Relaxed point defects in BaYAuTe3 (Cmcm)

Each is one defect in a periodic cell, named by the atoms that it adds and removes. Nearby atoms may have rearranged, and its site needn't be the most stable one. Unless it was free, the lattice is the bulk crystal's, which may come from another functional.

One Te vacancy (Au8Ba8Te23Y8, charge +2), loosely relaxed in r2SCAN+rVV10:
47
Lattice="-6.6819 -7.4644 0 4.4546 0 11.4053 -11.1365 7.4644 0" pbc="T T T"
Y -8.925 0.014 0.006
Y -4.459 0.034 0.143
Te -11.175 -2.082 0.559
Te -6.671 -2.087 0.622
Te -2.172 -2.071 0.608
Te -8.981 5.412 0.562
Au -15.112 -0.7 2.822
Au -11.156 -0.539 2.849
Te -13.332 1.271 2.776
Ba -6.69 3.799 2.835
Ba -4.508 -3.646 2.878
Ba -8.928 -3.488 2.853
Au -2.678 -0.728 2.873
Au -6.633 -0.476 2.859
Te -8.919 1.151 2.853
Te -4.414 1.276 2.932
Ba -11.099 3.877 2.86
Te -11.174 -2.086 5.12
Te -6.675 -2.086 5.125
Te -2.183 -2.085 5.143
Te -8.98 5.432 5.092
Y -13.372 0.037 5.573
Y -8.915 0.012 5.701
Y -4.454 -0.005 5.75
Y -0.019 -0.078 6.024
Te -4.533 -5.401 6.207
Te -2.156 2.072 6.211
Te -11.15 2.091 6.278
Te -6.681 2.098 6.267
Te -6.702 6.255 8.399
Ba -2.254 -3.848 8.505
Te -8.937 -1.152 8.531
Au -6.668 0.53 8.539
Au -2.179 0.563 8.521
Au 2.249 0.575 8.542
Ba -4.433 3.586 8.528
Ba -6.691 -3.794 8.59
Te -4.427 -1.148 8.576
Au -11.166 0.557 8.59
Ba -8.923 3.538 8.574
Te 0.023 -1.203 8.718
Te -6.681 2.092 10.817
Te -2.22 2.082 10.835
Te -4.407 -5.404 10.879
Te -11.234 2.075 10.896
Y -6.701 7.389 11.086
Y -8.927 0 11.356

One Te vacancy (Au8Ba8Te23Y8, charge -2), loosely relaxed in r2SCAN+rVV10:
47
Lattice="-6.6819 -7.4644 0 4.4546 0 11.4053 -11.1365 7.4644 0" pbc="T T T"
Y -13.383 -0.054 0.052
Y 0.037 -0.051 0.318
Te -6.691 -2.091 0.512
Te -8.813 5.245 0.538
Te -11.126 -2.115 0.557
Te -2.267 -2.064 0.619
Ba -8.953 -3.586 2.835
Ba -4.519 -3.57 2.819
Au -6.683 -0.479 2.778
Te -4.353 1.054 2.816
Au -6.76 -5.901 2.873
Au -11.552 -0.685 2.862
Te -13.65 1.026 2.904
Te -9.036 1.033 2.871
Ba -11.294 3.707 2.853
Ba -6.704 3.668 2.869
Au -9.839 6.627 2.877
Te -6.717 -2.07 5.123
Te -2.292 -2.1 5.073
Te -11.129 -2.125 5.178
Te -8.813 5.223 5.225
Y 0.012 -0.094 5.427
Y -4.44 -0.04 5.676
Y -13.386 -0.104 5.78
Y -8.909 -0.013 5.778
Te -4.504 -5.438 6.191
Te -2.199 2.033 6.208
Te -11.156 2.051 6.265
Te -6.686 2.066 6.3
Te -0.068 -1.116 8.419
Ba -6.691 -3.949 8.497
Ba -2.241 -3.86 8.463
Te -4.534 -1.213 8.55
Au -2.391 0.53 8.53
Au 2.195 0.53 8.507
Au -11.067 0.553 8.547
Te -8.919 -1.239 8.594
Au -6.779 0.517 8.561
Ba -4.489 3.605 8.564
Ba -8.949 3.711 8.641
Te -6.67 6.351 8.715
Te -4.405 -5.418 10.828
Te -2.213 2.062 10.805
Te -11.173 2.046 10.88
Te -6.699 2.045 10.854
Y 0.043 -0.046 11.344
Y -4.431 -0.02 11.388

One Te vacancy (Au8Ba8Te23Y8, charge -1, atomic moments summing to 0.5 μB), relaxed in r2SCAN+rVV10:
47
Lattice="-6.6819 -7.4644 0 4.4546 0 11.4053 -11.1365 7.4644 0" pbc="T T T"
Y -13.371 -0.034 0.034
Y -11.119 7.391 0.158
Te -6.698 -2.101 0.529
Te -11.139 -2.119 0.556
Te -2.261 -2.059 0.647
Te -8.857 5.292 0.59
Ba -8.955 -3.589 2.831
Ba -4.539 -3.628 2.826
Au -6.658 -0.486 2.797
Te -4.349 1.069 2.833
Au -6.825 -6.078 2.854
Au -11.487 -0.656 2.856
Te -13.614 1.039 2.886
Te -9.024 1.036 2.873
Ba -11.263 3.731 2.856
Ba -6.698 3.667 2.862
Au -9.634 6.705 2.88
Te -6.721 -2.093 5.118
Te -2.277 -2.089 5.051
Te -11.139 -2.133 5.164
Te -8.855 5.273 5.161
Y 0.001 -0.105 5.561
Y -13.362 -0.068 5.743
Y -4.449 -0.046 5.673
Y -8.913 -0.027 5.767
Te -4.502 -5.436 6.201
Te -2.188 2.034 6.199
Te -11.141 2.057 6.286
Te -6.698 2.063 6.293
Ba -6.695 -3.922 8.51
Ba -2.252 -3.836 8.451
Te -0.058 -1.127 8.478
Au -2.375 0.538 8.517
Au 2.199 0.55 8.525
Ba -4.496 3.584 8.536
Te -8.953 -1.233 8.595
Te -4.536 -1.193 8.551
Au -11.135 0.541 8.569
Au -6.809 0.518 8.564
Te -6.699 6.31 8.645
Ba -8.961 3.676 8.666
Te -4.402 -5.415 10.842
Te -2.222 2.061 10.806
Te -11.191 2.054 10.882
Te -6.688 2.052 10.854
Y -4.44 -0.023 11.395
Y 0.029 -0.039 11.392

One Ba vacancy (Au8Ba7Te24Y8, charge -2), relaxed in r2SCAN+rVV10:
47
Lattice="-6.6819 -7.4644 0 4.4546 0 11.4053 -11.1365 7.4644 0" pbc="T T T"
Y -17.766 -0.019 0.005
Y -13.374 -0.049 0.009
Y -8.959 -0.016 0.052
Y -4.473 -0.012 0.075
Te -11.177 -2.071 0.627
Te -6.704 -2.133 0.576
Te -2.199 -2.097 0.595
Te -8.901 5.377 0.559
Ba -9.034 -3.663 2.844
Ba -4.465 -3.711 2.85
Au -15.587 -0.506 2.815
Au -2.596 -0.534 2.844
Te -13.301 1.154 2.83
Te -8.722 1.305 2.839
Ba -11.031 3.835 2.844
Te -6.768 -6.349 2.859
Au -6.722 -0.641 2.868
Au -10.788 -0.453 2.871
Te -4.633 1.245 2.868
Te -11.17 -2.079 5.086
Te -6.695 -2.148 5.145
Te -2.215 -2.107 5.113
Te -8.915 5.385 5.1
Y -13.378 -0.058 5.63
Y -8.933 -0.017 5.614
Y -4.47 -0.017 5.68
Y 0.023 -0.03 5.731
Te -2.236 2.079 6.25
Te -4.454 -5.373 6.269
Te -11.152 2.082 6.259
Te -6.673 2.085 6.252
Ba -2.233 -3.867 8.522
Te -8.875 -1.143 8.533
Au 2.204 0.53 8.544
Au -6.565 0.591 8.518
Au -2.176 0.568 8.548
Ba -8.886 3.597 8.498
Te -6.681 6.311 8.535
Ba -6.696 -3.839 8.59
Te -4.422 -1.19 8.561
Te 0.005 -1.204 8.592
Au -11.105 0.54 8.562
Ba -4.442 3.63 8.552
Te -4.454 -5.397 10.832
Te -11.125 2.114 10.819
Te -6.699 2.094 10.836
Te -2.231 2.062 10.826

One Y vacancy (Au8Ba8Te24Y7, charge -3), relaxed in r2SCAN+rVV10:
47
Lattice="-6.6819 -7.4644 0 4.4546 0 11.4053 -11.1365 7.4644 0" pbc="T T T"
Y -13.405 0.02 0.066
Te -11.094 -2.092 0.585
Te -6.717 -2.084 0.568
Te -2.395 -2.125 0.602
Te -8.748 5.333 0.617
Te -6.706 -6.393 2.695
Ba -11.158 4.035 2.665
Ba -8.888 -3.73 2.806
Ba -4.488 -3.731 2.835
Au -15.554 -0.497 2.842
Te -4.518 1.144 2.832
Au -11.121 -0.578 2.856
Au -2.292 -0.567 2.875
Au -6.805 -0.545 2.852
Te -13.29 1.183 2.936
Te -8.953 1.219 2.863
Ba -6.661 3.863 2.889
Te -6.701 -2.098 5.124
Te -2.24 -2.122 5.146
Te -8.912 5.376 5.131
Te -11.1 -2.099 5.159
Y -0.002 0.037 5.539
Y -8.916 0.022 5.72
Y -4.44 -0.023 5.681
Y -13.352 -0.037 5.86
Te -2.256 2.096 6.246
Te -4.444 -5.377 6.274
Te -11.115 2.122 6.254
Te -6.657 2.096 6.276
Ba -6.698 -3.864 8.517
Te -4.415 -1.224 8.539
Te -0.081 -1.179 8.465
Au -11.081 0.568 8.526
Te -8.848 -1.142 8.57
Au -6.563 0.545 8.552
Au 2.179 0.496 8.566
Au -2.262 0.578 8.554
Ba -8.872 3.734 8.568
Ba -4.482 3.732 8.597
Ba -2.211 -4.032 8.738
Te -6.661 6.394 8.703
Te -4.616 -5.328 10.786
Te -10.969 2.126 10.801
Te -6.644 2.087 10.833
Te -2.266 2.095 10.818
Y 0.046 -0.019 11.336
Y -4.453 0.001 11.401

One Y vacancy (Au8Ba8Te24Y7, charge -2, atomic moments summing to 0.7 μB), relaxed in r2SCAN+rVV10:
47
Lattice="-6.6819 -7.4644 0 4.4546 0 11.4053 -11.1365 7.4644 0" pbc="T T T"
Y -13.378 0.012 0.064
Te -11.089 -2.109 0.579
Te -6.718 -2.095 0.567
Te -2.4 -2.131 0.577
Te -8.747 5.345 0.609
Te -6.717 -6.439 2.664
Ba -11.146 4.035 2.664
Ba -8.884 -3.73 2.821
Ba -4.5 -3.744 2.835
Au -11.104 -0.574 2.833
Au -15.535 -0.494 2.839
Au -6.798 -0.549 2.848
Te -4.522 1.133 2.834
Au -2.313 -0.584 2.864
Te -13.282 1.169 2.935
Te -8.948 1.212 2.86
Ba -6.666 3.866 2.886
Te -6.703 -2.098 5.125
Te -2.246 -2.123 5.139
Te -8.911 5.38 5.134
Te -11.106 -2.09 5.155
Y -0.003 0.04 5.541
Y -8.913 0.024 5.717
Y -4.445 -0.023 5.683
Y -13.355 -0.038 5.86
Te -4.449 -5.379 6.271
Te -11.11 2.124 6.26
Te -6.657 2.099 6.281
Te -2.255 2.09 6.25
Ba -6.703 -3.867 8.515
Te -4.42 -1.213 8.54
Te -0.086 -1.169 8.467
Au -11.056 0.585 8.536
Te -8.844 -1.134 8.565
Au -6.573 0.548 8.558
Au 2.163 0.494 8.568
Au -2.272 0.574 8.574
Ba -8.872 3.744 8.567
Ba -4.473 3.731 8.582
Ba -2.209 -4.034 8.739
Te -6.648 6.441 8.738
Te -4.617 -5.342 10.795
Te -10.963 2.132 10.825
Te -6.645 2.096 10.835
Te -2.272 2.112 10.824
Y 0.014 -0.012 11.336
Y -4.452 0.001 11.402

One Au vacancy (Au7Ba8Te24Y8, charge -1), relaxed in r2SCAN+rVV10:
47
Lattice="-6.6819 -7.4644 0 4.4546 0 11.4053 -11.1365 7.4644 0" pbc="T T T"
Y -13.359 -0.009 0.015
Y -8.89 -0.01 0.013
Y -4.475 -0.01 0.002
Y -0.011 -0.002 0.004
Te -11.148 -2.087 0.575
Te -2.21 -2.089 0.584
Te -6.692 -2.031 0.621
Te -8.916 5.368 0.567
Te -6.67 -6.301 2.845
Ba -8.917 -3.646 2.846
Te -8.814 1.093 2.846
Te -4.534 1.103 2.838
Ba -6.68 3.817 2.847
Ba -4.485 -3.542 2.858
Au -15.616 -0.576 2.861
Au -11.097 -0.492 2.851
Au -2.275 -0.518 2.877
Te -13.394 1.163 2.86
Ba -11.095 3.754 2.859
Te -11.165 -2.095 5.127
Te -2.199 -2.111 5.137
Te -6.701 -2.048 5.083
Te -8.904 5.358 5.148
Y -13.364 0.005 5.715
Y -8.907 -0.015 5.685
Y -4.467 -0.03 5.668
Y 0.009 -0.005 5.687
Te -2.235 2.076 6.231
Te -4.428 -5.362 6.271
Te -11.141 2.103 6.286
Te -6.68 2.091 6.279
Ba -6.673 -3.801 8.445
Te 0.037 -1.159 8.54
Te -4.444 -1.138 8.549
Au -2.175 0.549 8.521
Au 2.279 0.562 8.549
Ba -4.445 3.602 8.529
Te -8.925 -1.158 8.566
Au -6.68 0.542 8.561
Au -11.145 0.556 8.561
Ba -8.91 3.606 8.562
Te -6.67 6.28 8.563
Ba -2.23 -3.791 8.659
Te -4.478 -5.38 10.835
Te -6.674 2.086 10.841
Te -2.221 2.105 10.79
Te -11.125 2.081 10.856

One interstitial Te atom (Au8Ba8Te25Y8, charge -2), loosely relaxed in r2SCAN+rVV10:
49
Lattice="-6.6819 -7.4644 0 4.4546 0 11.4053 -11.1365 7.4644 0" pbc="T T T"
Y -4.383 0.018 0
Y -8.728 -0.086 0.193
Te -8.805 5.52 0.334
Te -6.46 -2.178 0.512
Te -11.089 -1.995 0.482
Te -2.196 -2.024 0.458
Te -8.225 2.152 2.006
Au -15.525 -0.257 2.496
Ba -11.062 4.225 2.513
Ba -8.959 -3.938 2.741
Te -6.774 -6.487 2.847
Ba -4.336 -3.868 2.793
Au -2.701 -0.63 2.81
Te -4.772 1.092 2.82
Au -7.285 -1.046 2.91
Au -9.955 -0.919 2.886
Te -13.17 1.013 2.934
Ba -6.466 4.655 2.934
Te -9.861 1.77 4.175
Te -2.098 -2.168 5.056
Te -8.938 5.453 5.11
Te -6.307 -2.329 5.181
Te -11.057 -2.083 5.347
Y -4.287 -0.071 5.644
Y -8.542 -0.374 5.65
Y 0.03 -0.009 5.767
Y -13.392 -0.018 5.893
Te -6.536 1.998 6.126
Te -2.148 2.138 6.134
Te -4.439 -5.381 6.309
Te -11.513 2.128 6.666
Au -2.122 0.427 8.247
Ba -8.896 3.505 8.335
Ba -6.603 -3.787 8.504
Au 2.345 0.52 8.539
Au -6.894 0.642 8.451
Ba -4.41 3.494 8.452
Te -8.883 -1.223 8.593
Te 0.11 -1.199 8.561
Te -4.492 -1.013 8.603
Te -6.701 6.14 8.628
Ba -2.324 -3.608 8.654
Au -11.142 0.387 8.707
Te -2.073 2.015 10.543
Te -4.417 -5.341 10.803
Te -6.591 2.102 10.775
Te -11.079 2.203 10.789
Y -13.275 0.088 11.326
Y -8.849 0.157 11.359

One interstitial Te atom (Au8Ba8Te25Y8, charge -1, atomic moments summing to 0.6 μB), loosely relaxed in r2SCAN+rVV10:
49
Lattice="-6.6819 -7.4644 0 4.4546 0 11.4053 -11.1365 7.4644 0" pbc="T T T"
Y -13.323 0.12 0.013
Te -2.234 -2.047 0.446
Te -8.794 5.413 0.417
Te -11.084 -2.027 0.521
Te -6.543 -2.125 0.574
Te -8.113 1.918 1.972
Au -15.517 -0.306 2.532
Ba -11.11 4.242 2.554
Te -6.759 -6.487 2.848
Ba -4.342 -3.867 2.804
Ba -8.845 -3.803 2.762
Au -10.089 -0.84 2.839
Au -2.614 -0.635 2.805
Te -4.582 1.202 2.784
Au -7.255 -0.612 2.894
Te -13.187 1.012 2.948
Ba -6.462 4.534 2.99
Te -9.86 1.745 4.103
Te -6.462 -2.215 5.005
Te -2.147 -2.169 5.069
Te -8.946 5.424 5.132
Te -11.027 -2.077 5.342
Y -4.323 -0.029 5.57
Y -8.636 -0.255 5.781
Y 0.017 -0.025 5.751
Y -13.404 -0.034 5.866
Te -2.153 2.124 6.134
Te -6.562 2.045 6.168
Te -4.434 -5.371 6.262
Te -11.373 2.003 6.699
Au -2.17 0.396 8.248
Ba -6.597 -3.844 8.441
Ba -8.884 3.533 8.438
Te -4.502 -1.103 8.465
Au 2.334 0.54 8.517
Au -6.827 0.62 8.482
Ba -4.411 3.538 8.452
Ba -2.282 -3.672 8.641
Te 0.097 -1.197 8.55
Te -6.698 6.164 8.618
Te -8.832 -1.25 8.659
Au -11.108 0.314 8.847
Te -2.081 2.019 10.501
Te -4.409 -5.362 10.8
Te -6.606 2.093 10.8
Te -11.101 2.193 10.84
Y -4.356 -0.089 11.371
Y -13.285 0.047 11.351
Y 0.057 0.014 11.393

One interstitial Y atom (Au8Ba8Te24Y9, charge +3), relaxed in r2SCAN+rVV10:
49
Lattice="-6.6819 -7.4644 0 4.4546 0 11.4053 -11.1365 7.4644 0" pbc="T T T"
Y -6.799 -7.34 0.025
Te -6.773 -2.099 0.535
Te -2.187 -2.11 0.498
Te -11.41 -2.034 0.64
Te -8.815 5.455 0.592
Ba -8.954 -3.472 2.828
Ba -4.393 -3.473 2.826
Y -13.606 -1.471 2.834
Au -1.615 -0.83 2.842
Te -4.025 0.741 2.827
Te -8.755 1.071 2.806
Te -13.366 1.308 2.819
Ba -6.257 2.909 2.847
Ba -11.019 3.663 2.829
Au -9.803 6.743 2.813
Te -6.765 -5.982 2.856
Au -6.378 -0.64 2.857
Au -10.795 -0.521 2.88
Te -6.802 -2.117 5.144
Te -11.431 -2.041 5.062
Te -8.822 5.472 5.071
Te -2.195 -2.135 5.167
Y -4.508 -0.093 5.746
Y -8.95 0.027 5.691
Y -0.1 0.081 5.68
Y -13.393 0.267 5.98
Te -11.093 2.194 6.23
Te -4.536 -5.289 6.25
Te -6.707 2.057 6.272
Te -2.33 2.086 6.257
Ba -6.73 -3.866 8.53
Te -8.934 -1.185 8.479
Te 0.05 -1.117 8.478
Au -2.189 0.524 8.531
Au -11.02 0.641 8.491
Au 2.365 0.634 8.522
Ba -4.474 3.596 8.51
Ba -8.887 3.715 8.519
Ba -2.241 -3.742 8.574
Te -4.498 -1.182 8.567
Au -6.694 0.526 8.603
Te -6.613 6.361 8.619
Te -4.559 -5.338 10.829
Te -2.267 2.073 10.815
Te -11.207 2.171 10.788
Te -6.642 2.164 10.805
Y -8.943 0.25 11.099
Y -0.053 -0.061 11.297
Y -4.482 0.001 11.336

One interstitial Y atom (Au8Ba8Te24Y9, charge +2, atomic moments summing to 0.6 μB), loosely relaxed in r2SCAN+rVV10:
49
Lattice="-6.6819 -7.4644 0 4.4546 0 11.4053 -11.1365 7.4644 0" pbc="T T T"
Y -6.767 -7.363 0.029
Te -6.77 -2.098 0.54
Te -2.208 -2.105 0.502
Te -11.391 -2.041 0.615
Te -8.825 5.443 0.597
Ba -8.967 -3.466 2.832
Ba -4.406 -3.469 2.832
Au -1.59 -0.833 2.837
Te -4.036 0.764 2.834
Te -8.758 1.088 2.816
Te -13.367 1.362 2.794
Ba -6.276 2.953 2.83
Ba -10.996 3.702 2.846
Au -9.748 6.805 2.824
Te -6.786 -5.973 2.853
Y -13.585 -1.403 2.879
Au -6.388 -0.609 2.852
Au -10.778 -0.529 2.86
Te -11.382 -2.053 5.072
Te -6.796 -2.114 5.138
Te -8.861 5.452 5.095
Te -2.213 -2.128 5.159
Y -8.976 0.009 5.687
Y -0.071 0.065 5.672
Y -4.513 -0.083 5.752
Y -13.406 0.213 5.923
Te -11.101 2.185 6.248
Te -4.53 -5.284 6.266
Te -6.716 2.051 6.266
Te -2.323 2.081 6.26
Ba -6.729 -3.872 8.525
Ba -2.246 -3.784 8.549
Te -8.93 -1.192 8.477
Te 0.044 -1.132 8.485
Au -2.181 0.515 8.525
Au -11.031 0.619 8.498
Au 2.35 0.622 8.525
Ba -4.485 3.605 8.507
Ba -8.885 3.705 8.511
Te -4.487 -1.19 8.572
Au -6.684 0.517 8.594
Te -6.626 6.36 8.619
Te -4.548 -5.348 10.832
Te -2.275 2.07 10.809
Te -11.197 2.171 10.788
Te -6.655 2.154 10.802
Y -8.951 0.211 11.114
Y -0.054 -0.053 11.303
Y -4.501 -0.007 11.352

One interstitial Au atom (Au9Ba8Te24Y8, charge +1), relaxed in r2SCAN+rVV10:
49
Lattice="-6.6819 -7.4644 0 4.4546 0 11.4053 -11.1365 7.4644 0" pbc="T T T"
Y -4.4 -0.085 0.079
Y -13.308 -0.005 0.062
Te -11.162 -2.169 0.558
Te -6.663 -2.163 0.559
Te -2.204 -2.165 0.592
Au -8.853 2.863 0.558
Te -8.937 5.554 0.657
Au -11.167 -0.561 2.757
Au -2.301 -0.561 2.82
Au -6.718 -0.539 2.765
Te -8.929 1.148 2.843
Te -6.698 -6.345 2.853
Ba -4.462 -3.665 2.89
Ba -8.898 -3.647 2.852
Te -13.333 1.181 2.881
Te -4.485 1.172 2.852
Ba -11.159 3.898 3.001
Ba -6.649 3.882 3.001
Au -15.554 -0.502 3.05
Te -6.697 -2.056 5.096
Te -11.09 -2.027 5.134
Te -2.25 -2.062 5.155
Te -8.907 5.36 5.233
Y -13.355 0.017 5.746
Y -4.46 0.011 5.699
Y 0.004 0.012 5.724
Y -8.888 0.018 5.795
Te -2.221 2.119 6.203
Te -4.436 -5.366 6.285
Te -11.12 2.107 6.279
Te -6.683 2.116 6.268
Ba -6.677 -3.84 8.449
Au -2.324 0.522 8.409
Te -4.455 -1.227 8.526
Au -6.617 0.498 8.486
Au -11.099 0.553 8.532
Ba -4.436 3.63 8.451
Ba -2.202 -3.851 8.571
Te -8.889 -1.164 8.603
Te -0.018 -1.109 8.584
Au 2.311 0.531 8.573
Ba -8.948 3.675 8.56
Te -6.645 6.287 8.586
Te -2.112 2.015 10.725
Te -6.746 2.082 10.741
Te -4.516 -5.351 10.823
Te -11.128 2.03 10.861
Y -4.438 -0.145 11.374
Y 4.336 0.055 11.38

Te in place of one Ba atom (Au8Ba7Te25Y8, charge +2), loosely relaxed in r2SCAN+rVV10:
48
Lattice="-6.6819 -7.4644 0 4.4546 0 11.4053 -11.1365 7.4644 0" pbc="T T T"
Y -13.346 0.013 0.092
Te -6.633 -2.062 0.472
Te -10.945 -1.896 0.527
Te -2.229 -2.027 0.558
Te -8.795 5.383 0.665
Ba -8.938 -3.615 2.703
Te -6.724 -6.328 2.808
Ba -4.489 -3.609 2.767
Au -6.727 -0.537 2.755
Te -4.575 1.284 2.761
Ba -11.132 3.872 2.75
Au -11.451 -0.653 2.858
Au -2.444 -0.485 2.854
Te -8.981 1.143 2.876
Te -13.428 1.195 2.89
Au -9.088 6.841 3.007
Te -7.077 3.204 3.914
Te -11.244 -2.218 5.058
Te -6.698 -2.081 5.05
Te -2.153 -2.113 5.067
Te -8.752 5.221 5.144
Y -4.352 -0.074 5.475
Y -9.062 -0.185 5.7
Y -13.298 0.044 5.715
Y -0.079 0.127 5.682
Te -4.438 -5.352 6.186
Te -11.073 2.1 6.227
Te -2.25 2.125 6.205
Te -6.721 1.844 6.422
Te -4.328 -1.074 8.374
Au 2.183 0.458 8.351
Ba -2.219 -3.893 8.52
Ba -6.621 -3.764 8.478
Te -0.057 -1.158 8.457
Au -11.206 0.583 8.495
Te -6.676 6.289 8.534
Te -8.952 -1.144 8.561
Au -2.169 0.751 8.623
Ba -4.411 3.658 8.591
Ba -8.968 3.667 8.654
Au -6.621 0.084 9.16
Te -4.41 -5.418 10.716
Te -11.111 2.077 10.829
Te -6.624 2.199 10.824
Te -2.108 2.27 10.863
Y -4.214 0.124 11.243
Y 0.028 0.054 11.299
Y -13.284 -0.033 11.379

Te in place of one Ba atom (Au8Ba7Te25Y8, charge -2), loosely relaxed in r2SCAN+rVV10:
48
Lattice="-6.6819 -7.4644 0 4.4546 0 11.4053 -11.1365 7.4644 0" pbc="T T T"
Y -4.453 -0.007 0.039
Y -13.303 0.034 0.066
Te -6.64 -2.154 0.535
Te -11.062 -2.058 0.536
Te -8.925 5.616 0.478
Te -2.127 -2.062 0.567
Te -6.76 -6.25 2.844
Ba -4.413 -3.656 2.837
Au -2.637 -0.542 2.83
Te -8.926 0.864 2.834
Te -4.615 1.272 2.818
Te -7.475 3.212 2.79
Ba -10.853 3.884 2.81
Ba -9.011 -3.598 2.892
Au -11.795 -0.988 2.872
Au -6.542 -0.731 2.882
Au -15.62 -0.443 2.869
Te -13.293 1.262 2.871
Te -2.106 -2.086 5.076
Te -6.649 -2.182 5.186
Te -11.06 -2.05 5.214
Te -8.873 5.556 5.218
Y -4.423 -0.026 5.559
Y -13.295 0.032 5.7
Y 0.074 0.056 5.677
Y -8.802 -0.016 5.867
Te -11.035 2.146 6.234
Te -6.644 2.11 6.178
Te -4.384 -5.314 6.303
Te -2.226 2.047 6.299
Te -4.456 -1.229 8.437
Au -6.633 0.638 8.438
Ba -2.152 -3.796 8.522
Te 0.055 -1.098 8.539
Au -10.98 0.611 8.501
Ba -4.417 3.592 8.533
Ba -8.824 3.69 8.507
Ba -6.706 -3.924 8.599
Te -8.841 -1.187 8.64
Au 2.354 0.584 8.594
Te -6.581 6.36 8.554
Au -2.266 0.568 8.744
Te -4.474 -5.312 10.843
Te -6.597 2.091 10.82
Te -11.056 2.163 10.785
Te -2.253 2.125 10.953
Y -4.361 -0.046 11.199
Y -2.209 -7.352 11.392

Te in place of one Ba atom (Au8Ba7Te25Y8, charge -4), loosely relaxed in r2SCAN+rVV10:
48
Lattice="-6.6819 -7.4644 0 4.4546 0 11.4053 -11.1365 7.4644 0" pbc="T T T"
Y -17.772 0.004 0.007
Y -8.859 0.065 0.117
Y -4.442 -0.086 0.17
Te -11.12 -1.916 0.444
Te -2.108 -2.17 0.495
Te -8.917 5.46 0.535
Te -6.721 -2.171 0.603
Au -10.484 -0.503 2.849
Au -15.739 -0.432 2.832
Te -13.3 1.118 2.807
Te -8.619 1.507 2.832
Te -6.411 3.65 2.842
Ba -11.055 3.858 2.818
Te -6.937 -6.384 2.875
Ba -4.542 -3.848 2.852
Ba -9.214 -3.613 2.868
Au -3.017 -0.946 2.859
Au -6.852 -0.654 2.87
Te -4.667 1.222 2.878
Te -6.723 -2.187 5.122
Te -8.913 5.438 5.131
Te -2.119 -2.187 5.199
Te -11.106 -1.935 5.259
Y -8.862 0.068 5.523
Y -4.452 -0.097 5.608
Y -13.372 0 5.646
Y 0.035 -0.044 5.746
Te -6.588 2.179 6.095
Te -4.475 -5.341 6.283
Te -2.223 1.996 6.307
Te -11.13 2.113 6.273
Au -6.65 0.632 8.3
Ba -8.845 3.619 8.443
Ba -2.24 -3.796 8.528
Te -8.88 -1.146 8.484
Au 2.283 0.533 8.527
Ba -4.41 3.562 8.517
Te -6.635 6.321 8.533
Te -4.467 -1.16 8.559
Te 0.024 -1.17 8.618
Au -11.062 0.568 8.588
Ba -6.722 -3.848 8.666
Au -2.238 0.6 8.812
Te -4.464 -5.417 10.845
Te -6.662 2.092 10.762
Te -11.141 2.159 10.807
Te -2.136 2.16 11.013
Y -8.913 -0.001 11.328

Te in place of one Ba atom (Au8Ba7Te25Y8, charge -1, atomic moments summing to 0.6 μB), loosely relaxed in r2SCAN+rVV10:
48
Lattice="-6.6819 -7.4644 0 4.4546 0 11.4053 -11.1365 7.4644 0" pbc="T T T"
Y -6.628 -7.395 0.026
Y -4.411 -0.015 0.043
Y -13.254 0.024 0.063
Te -6.625 -2.148 0.526
Te -11.02 -2.047 0.528
Te -8.841 5.497 0.518
Te -2.13 -2.078 0.586
Ba -4.434 -3.659 2.844
Au -15.703 -0.518 2.845
Au -2.61 -0.53 2.831
Te -8.98 0.877 2.802
Te -4.61 1.268 2.81
Te -7.608 3.289 2.821
Te -6.766 -6.272 2.864
Ba -8.998 -3.601 2.871
Au -11.775 -0.974 2.863
Au -6.6 -0.687 2.851
Te -13.351 1.218 2.877
Ba -10.983 3.897 2.874
Te -2.136 -2.061 5.095
Te -6.642 -2.144 5.158
Te -11.039 -2.041 5.204
Te -8.85 5.555 5.232
Y -4.411 0.004 5.562
Y -13.263 0.034 5.723
Y 0.072 0.061 5.719
Y -8.789 0.004 5.848
Te -6.627 2.146 6.197
Te -11.021 2.152 6.245
Te -4.368 -5.313 6.302
Te -2.205 2.089 6.286
Te -4.448 -1.195 8.43
Ba -2.151 -3.816 8.547
Au -11.032 0.596 8.501
Au -6.672 0.627 8.452
Ba -4.409 3.625 8.513
Ba -8.842 3.693 8.539
Ba -6.654 -3.886 8.581
Te -8.843 -1.17 8.623
Te 0.036 -1.12 8.561
Au -2.266 0.559 8.647
Au 2.31 0.567 8.569
Te -6.598 6.347 8.587
Te -4.424 -5.35 10.845
Te -11.041 2.117 10.81
Te -6.581 2.099 10.805
Te -2.18 2.117 10.857
Y -4.323 -0.031 11.191

Te in place of one Ba atom (Au8Ba7Te25Y8, charge -3, atomic moments summing to 0.6 μB), loosely relaxed in r2SCAN+rVV10:
48
Lattice="-6.6819 -7.4644 0 4.4546 0 11.4053 -11.1365 7.4644 0" pbc="T T T"
Y -4.438 -0.117 0.111
Y -8.844 0.054 0.11
Te -2.135 -2.187 0.497
Te -8.969 5.449 0.514
Te -6.741 -2.184 0.611
Te -11.205 -1.952 0.576
Te -6.31 3.788 2.657
Au -15.66 -0.428 2.806
Te -13.293 1.148 2.81
Te -8.615 1.513 2.826
Ba -11.059 3.871 2.834
Te -6.909 -6.406 2.855
Ba -4.555 -3.845 2.862
Ba -9.191 -3.665 2.921
Au -2.912 -0.969 2.853
Au -6.886 -0.651 2.867
Au -10.454 -0.498 2.859
Te -4.586 1.108 2.854
Te -6.708 -2.163 5.135
Te -8.904 5.431 5.104
Te -2.144 -2.183 5.209
Te -11.06 -1.885 5.24
Y -4.433 -0.086 5.64
Y -13.382 0.012 5.636
Y -8.826 0.102 5.568
Y 0.04 -0.044 5.729
Te -6.552 2.199 6.159
Te -4.484 -5.347 6.285
Te -2.224 2.011 6.309
Te -11.123 2.121 6.288
Au -6.653 0.64 8.337
Ba -2.264 -3.808 8.53
Te -8.87 -1.118 8.516
Au 2.253 0.522 8.533
Ba -8.854 3.625 8.465
Te -6.647 6.32 8.506
Ba -6.729 -3.858 8.634
Te -4.502 -1.171 8.6
Te 0.004 -1.19 8.589
Au -11.079 0.569 8.601
Ba -4.401 3.596 8.569
Au -2.258 0.577 8.744
Te -4.498 -5.409 10.835
Te -6.668 2.056 10.778
Te -11.18 2.172 10.812
Te -2.146 2.119 10.963
Y -13.357 0.009 11.381
Y -8.999 0.026 11.363
